Relaxed surfaces of N3Ti4Ga2 (R-3m)

Miller indices refer to the conventional cell with roughly a = 3.0 Å, c = 41.7 Å. A slab's termination, or an adsorbate's site, needn't be the most stable one. Unless it was free, the lattice is the bulk crystal's, which may come from another functional.

A (0001) slab (2 Ga, 3 N and 4 Ti atoms), relaxed in r2SCAN:
9
Lattice="2.9927 0 0 -1.4963 2.5917 0 0 0 26.1902" pbc="T T F"
Ga 0 0 7.314
Ti 1.496 0.864 9.497
N 0 1.728 10.639
Ti 0 0 11.839
N 1.496 0.864 13.095
Ti 0 1.728 14.351
N 0 0 15.551
Ti 1.496 0.864 16.693
Ga 0 1.728 18.877

A (01-18) slab (10 Ga, 15 N and 20 Ti atoms), relaxed in r2SCAN:
45
Lattice="2.9927 0 0 0 15.5724 0 0 0 25.4441" pbc="T T F"
Ti 0 3.131 7.512
N 1.496 1.801 7.602
Ga 1.496 5.446 7.628
Ti 0 0.345 8.029
N 1.496 14.455 8.105
Ga 1.496 7.852 8.441
N 1.496 11.546 8.446
Ti 0 13.036 8.457
Ti 0 10.212 8.764
Ti 1.496 2.111 9.732
Ga 0 4.384 9.927
N 0 0.693 10.016
Ti 1.496 14.812 10.264
N 0 13.307 10.426
Ti 1.496 11.777 10.628
Ga 0 6.681 10.767
N 0 10.326 10.814
Ti 1.496 8.933 11.044
Ti 0 0.923 12.058
Ga 1.496 3.241 12.189
N 1.496 15.114 12.356
Ti 0 13.618 12.536
N 1.496 12.122 12.722
Ti 0 10.625 12.908
N 1.496 9.129 13.088
Ga 1.496 5.43 13.255
Ti 0 7.748 13.386
Ti 1.496 15.311 14.4
N 0 13.918 14.631
Ga 0 1.99 14.677
Ti 1.496 12.466 14.816
N 0 10.936 15.019
Ti 1.496 9.432 15.18
N 0 7.978 15.428
Ga 0 4.287 15.517
Ti 1.496 6.56 15.712
Ti 0 14.032 16.68
Ga 1.496 0.819 17.003
Ti 0 11.207 16.988
N 1.496 12.697 16.998
N 1.496 9.788 17.339
Ti 0 8.326 17.415
Ga 1.496 3.225 17.816
N 1.496 6.87 17.842
Ti 0 5.54 17.932

A (0 1 -1 11) slab (10 Ga, 15 N and 20 Ti atoms), relaxed in r2SCAN:
45
Lattice="2.9927 0 0 1.4963 16.8832 0 0 0 24.0237" pbc="T T F"
Ga 1.496 1.649 7.334
N 1.496 5.256 7.72
N 1.496 11.106 7.674
Ti 2.993 12.432 7.745
Ti 2.993 3.874 7.82
N 1.496 8.169 7.779
Ti 2.993 6.721 7.929
Ti 2.993 9.621 7.907
Ga 1.496 14.673 8.116
Ga 2.993 0.07 9.16
Ti 1.496 11.129 9.83
Ti 1.496 2.299 9.924
N 2.993 3.713 9.872
Ti 1.496 5.167 9.9
N 2.993 6.711 9.911
N 2.993 9.697 9.933
Ti 1.496 8.229 9.973
Ga 2.993 13.366 10.283
Ga 2.993 15.406 11.599
Ti 2.993 0.774 12.021
N 1.496 2.196 11.953
Ti 2.993 3.7 11.986
N 1.496 5.213 12.012
Ti 2.993 6.725 12.037
Ti 2.993 9.652 12.003
N 1.496 8.23 12.07
Ga 1.496 11.903 12.425
Ga 1.496 13.943 13.741
N 2.993 0.729 14.09
Ti 1.496 2.196 14.05
N 2.993 3.715 14.113
Ti 1.496 5.259 14.124
Ti 1.496 8.127 14.1
N 2.993 6.713 14.152
Ti 2.993 16.179 14.194
Ga 2.993 10.356 14.864
Ga 2.993 12.636 15.908
Ti 2.993 0.805 16.117
Ti 2.993 3.704 16.094
N 1.496 2.257 16.245
Ti 2.993 6.552 16.204
N 1.496 5.17 16.304
Ti 1.496 14.877 16.279
N 2.993 16.203 16.35
Ga 1.496 8.777 16.689

A (01-15) slab (10 Ga, 15 N and 20 Ti atoms), relaxed in r2SCAN with the first 18 atoms held:
45
Lattice="2.9927 0 0 1.4963 14.608 0 0 0 27.6184" pbc="T T F"
N 1.496 11.543 11.428
Ti 2.993 10.092 11.883
Ga 1.496 2.678 12.302
N 1.496 8.675 12.349
Ti 2.993 0.369 12.491
Ti 2.993 7.342 12.841
Ga 1.496 5.033 13.03
N 2.993 13.644 12.983
Ti 1.496 12.227 13.449
N 2.993 10.776 13.904
Ti 1.496 9.326 14.359
Ga 2.993 1.912 14.777
N 2.993 7.909 14.825
Ti 2.993 14.21 14.967
Ti 1.496 6.576 15.317
Ga 2.993 4.266 15.506
N 1.496 12.877 15.459
Ti 2.993 11.46 15.924
Ga 1.496 3.841 7.323
Ti 2.993 1.654 7.582
N 1.496 0.39 7.941
Ga 1.496 6.056 8.486
Ti 1.496 13.681 8.628
N 2.993 12.251 8.955
Ti 1.496 10.918 9.536
Ga 2.993 3.475 9.751
N 2.993 9.471 9.819
Ti 1.496 1.166 9.977
Ti 1.496 8.17 10.311
N 1.496 14.401 10.509
Ga 2.993 5.815 10.722
Ti 2.993 12.994 11.004
N 1.496 9.993 16.377
Ti 2.993 8.546 16.804
Ga 1.496 1.032 17.349
N 1.496 7.142 17.284
Ti 1.496 13.317 17.459
Ti 2.993 5.763 17.808
Ga 1.496 3.445 17.934
N 2.993 12.067 18.022
Ti 1.496 10.605 18.272
N 2.993 9.262 18.863
Ti 1.496 7.834 19.175
N 2.993 6.481 19.866
Ti 1.496 5.227 20.098
